Relaxed structures from a DFT study of Sn on S's site in free-standing monolayer PdS2 (pentagonal)

They can include metastable forms and reference structures, such as a clean host or a free molecule. Learned potentials proposed many of the starting structures, and made any amorphous part.

A slab (Pd24S47Sn), relaxed in rev-vdW-DF2:
72
Lattice="16.3053 11.1023 0 -16.3053 11.1023 0 0 0 17" pbc="T T F"
S -1.265 1.381 7.48
S 2.741 4.033 7.838
S -2.787 4.084 7.756
S -1.172 6.83 7.82
S 4.311 6.809 7.864
S 9.727 6.787 7.879
S 13.584 9.526 7.873
S -2.757 9.573 7.931
S 2.704 9.587 7.896
S 8.121 9.583 7.892
S -11.883 12.332 7.925
S -6.554 12.332 7.937
S -1.142 12.306 7.95
S 9.714 12.353 7.912
S -8.16 15.118 7.9
S -1.12 17.713 7.872
S -6.61 6.799 7.976
S -8.189 9.562 8.007
S 4.291 12.37 7.988
S -2.738 15.053 7.954
S 8.105 15.133 8.003
S 2.689 15.132 8.086
S 4.253 17.92 8.182
Pd -0.614 3.465 8.328
S -13.65 9.618 8.307
Pd 12.996 11.736 8.412
Pd -3.317 6.199 8.527
Pd 2.144 6.191 8.467
Pd 7.575 6.183 8.54
Pd 10.282 8.95 8.519
Pd -0.587 8.951 8.543
Pd -3.306 17.221 8.532
Pd 4.89 3.414 8.56
Pd -6.023 8.949 8.63
Pd 4.856 8.96 8.554
Pd -8.694 11.733 8.643
Pd -3.302 11.712 8.622
Pd 2.138 11.72 8.621
Pd 7.57 11.729 8.599
Pd -6.013 14.498 8.584
Pd 10.284 14.513 8.566
Pd -8.747 6.183 8.698
Pd -0.581 14.44 8.656
Pd 4.85 14.508 8.71
Pd -0.69 19.85 8.742
Pd -11.458 8.966 8.814
Pd 2.106 17.262 8.81
Pd -14.002 11.858 8.863
S -3.833 2.796 9.083
S -0.032 5.572 9.085
Sn 16.21 11.15 9.142
S -3.882 19.406 9.147
S 1.534 2.9 9.169
S -5.447 5.558 9.242
S 5.416 5.581 9.198
S 1.574 8.324 9.172
S 7.014 8.338 9.203
S 10.879 11.108 9.182
S -9.263 13.918 9.25
S -5.467 16.667 9.216
S -3.857 8.336 9.257
S -5.456 11.109 9.278
S -0.02 11.079 9.26
S 5.418 11.103 9.262
S -10.833 11.159 9.337
S 1.565 13.847 9.348
S -3.874 13.869 9.288
S 7.018 13.873 9.317
S -0.082 16.587 9.328
S -9.278 8.347 9.369
S 5.424 16.653 9.417
S 1.476 19.392 9.52

A slab (Pd24S47Sn, charge -1, net moment 1 μB), relaxed in rev-vdW-DF2:
72
Lattice="16.3053 11.1023 0 -16.3053 11.1023 0 0 0 17" pbc="T T F"
S -1.181 1.295 7.556
S -2.76 4.046 7.588
S 2.703 4.016 7.627
S -1.153 6.804 7.6
S 4.304 6.796 7.598
S 9.732 6.789 7.584
S -2.748 9.56 7.632
S 2.699 9.575 7.605
S 8.129 9.585 7.608
S -11.914 12.348 7.591
S -6.553 12.337 7.599
S -1.141 12.309 7.619
S -8.162 15.124 7.592
S -2.731 15.077 7.631
S -1.13 17.769 7.6
S -6.597 6.795 7.669
S -8.182 9.559 7.669
S 13.65 9.579 7.724
S 9.725 12.346 7.657
S 4.29 12.364 7.662
S 2.688 15.132 7.725
S 8.114 15.128 7.681
S 4.238 17.935 7.833
S -13.674 9.613 7.995
Pd -0.604 3.447 8.23
Pd 2.148 6.187 8.244
Pd 7.577 6.183 8.248
Pd 10.287 8.947 8.246
Pd -3.305 17.232 8.245
Pd 4.882 3.411 8.268
Pd -3.307 6.187 8.284
Pd -0.584 8.948 8.268
Pd -6.02 8.952 8.31
Pd 4.854 8.954 8.262
Pd -8.697 11.73 8.297
Pd -3.299 11.711 8.29
Pd 2.137 11.72 8.297
Pd 7.567 11.732 8.303
Pd 12.993 11.742 8.293
Pd -0.579 14.449 8.321
Pd -6.012 14.499 8.261
Pd 10.28 14.509 8.305
Pd -8.746 6.182 8.357
Pd 4.847 14.51 8.361
Pd -11.466 8.976 8.466
Pd 2.104 17.26 8.472
Pd -14.037 11.82 8.574
Pd -0.634 19.889 8.552
S -3.857 2.803 8.914
S -0.014 5.58 8.904
S 5.423 5.574 8.922
S 1.577 8.334 8.909
S 7.012 8.337 8.91
S -5.456 11.115 8.942
S -0.021 11.091 8.941
S -9.269 13.905 8.926
S -3.869 13.869 8.948
S -5.468 16.661 8.917
S -3.878 19.405 8.898
S 1.546 2.855 8.996
S -5.452 5.56 8.96
S -9.281 8.346 9.02
S -3.86 8.34 8.963
S 5.412 11.104 8.95
S 10.853 11.094 8.955
S -10.846 11.168 8.977
S 1.571 13.856 8.999
S 7.009 13.882 8.992
S -0.082 16.594 9.004
S 5.418 16.659 9.056
S 1.529 19.381 9.247
Sn 16.212 11.15 9.444

A slab (Pd24S47Sn, charge -2), relaxed in rev-vdW-DF2:
72
Lattice="16.3053 11.1023 0 -16.3053 11.1023 0 0 0 17" pbc="T T F"
S -11.909 12.373 7.425
S -2.76 4.039 7.549
S 4.301 6.789 7.533
S 9.735 6.785 7.495
S 2.694 9.564 7.532
S 8.133 9.584 7.522
S -6.545 12.342 7.508
S -1.144 12.303 7.526
S -8.158 15.127 7.508
S -2.734 15.081 7.526
S -1.153 17.783 7.456
S -1.153 1.267 7.595
S 2.684 4.01 7.56
S -6.586 6.798 7.587
S -1.142 6.794 7.568
S -8.17 9.558 7.57
S -2.745 9.553 7.573
S 13.684 9.623 7.625
S 9.728 12.343 7.577
S 4.287 12.353 7.556
S 2.689 15.118 7.57
S 8.12 15.126 7.569
S 4.236 17.939 7.673
S -13.673 9.596 7.78
Pd 10.295 8.945 8.148
Pd -3.308 17.237 8.133
Pd -0.61 3.439 8.209
Pd 4.879 3.413 8.165
Pd -8.744 6.181 8.238
Pd -3.302 6.184 8.236
Pd 2.148 6.18 8.195
Pd 7.579 6.184 8.166
Pd -0.582 8.946 8.214
Pd -6.015 8.956 8.233
Pd 4.852 8.951 8.182
Pd -8.699 11.73 8.184
Pd -3.298 11.71 8.209
Pd 2.135 11.718 8.2
Pd 7.565 11.733 8.208
Pd 12.99 11.752 8.249
Pd -6.009 14.503 8.176
Pd -0.579 14.454 8.202
Pd 4.847 14.506 8.225
Pd 10.279 14.505 8.226
Pd -11.466 8.984 8.299
Pd -14.066 11.783 8.348
Pd 2.1 17.258 8.296
Pd -0.59 19.921 8.375
S 7.013 8.336 8.824
S -10.868 11.177 8.812
S -9.278 13.899 8.825
S -0.086 16.611 8.846
S -5.467 16.666 8.835
S -3.854 19.418 8.778
S -3.867 2.807 8.874
S 1.533 2.785 8.902
S -5.454 5.555 8.883
S -0.002 5.57 8.875
S 5.427 5.569 8.851
S -9.287 8.345 8.9
S -3.861 8.341 8.908
S 1.579 8.333 8.851
S -5.457 11.121 8.859
S -0.02 11.098 8.858
S 5.411 11.105 8.854
S 10.849 11.084 8.874
S -3.864 13.874 8.855
S 1.577 13.867 8.869
S 7.004 13.888 8.878
S 5.408 16.662 8.903
S 1.556 19.392 9.058
Sn 16.247 11.126 9.575
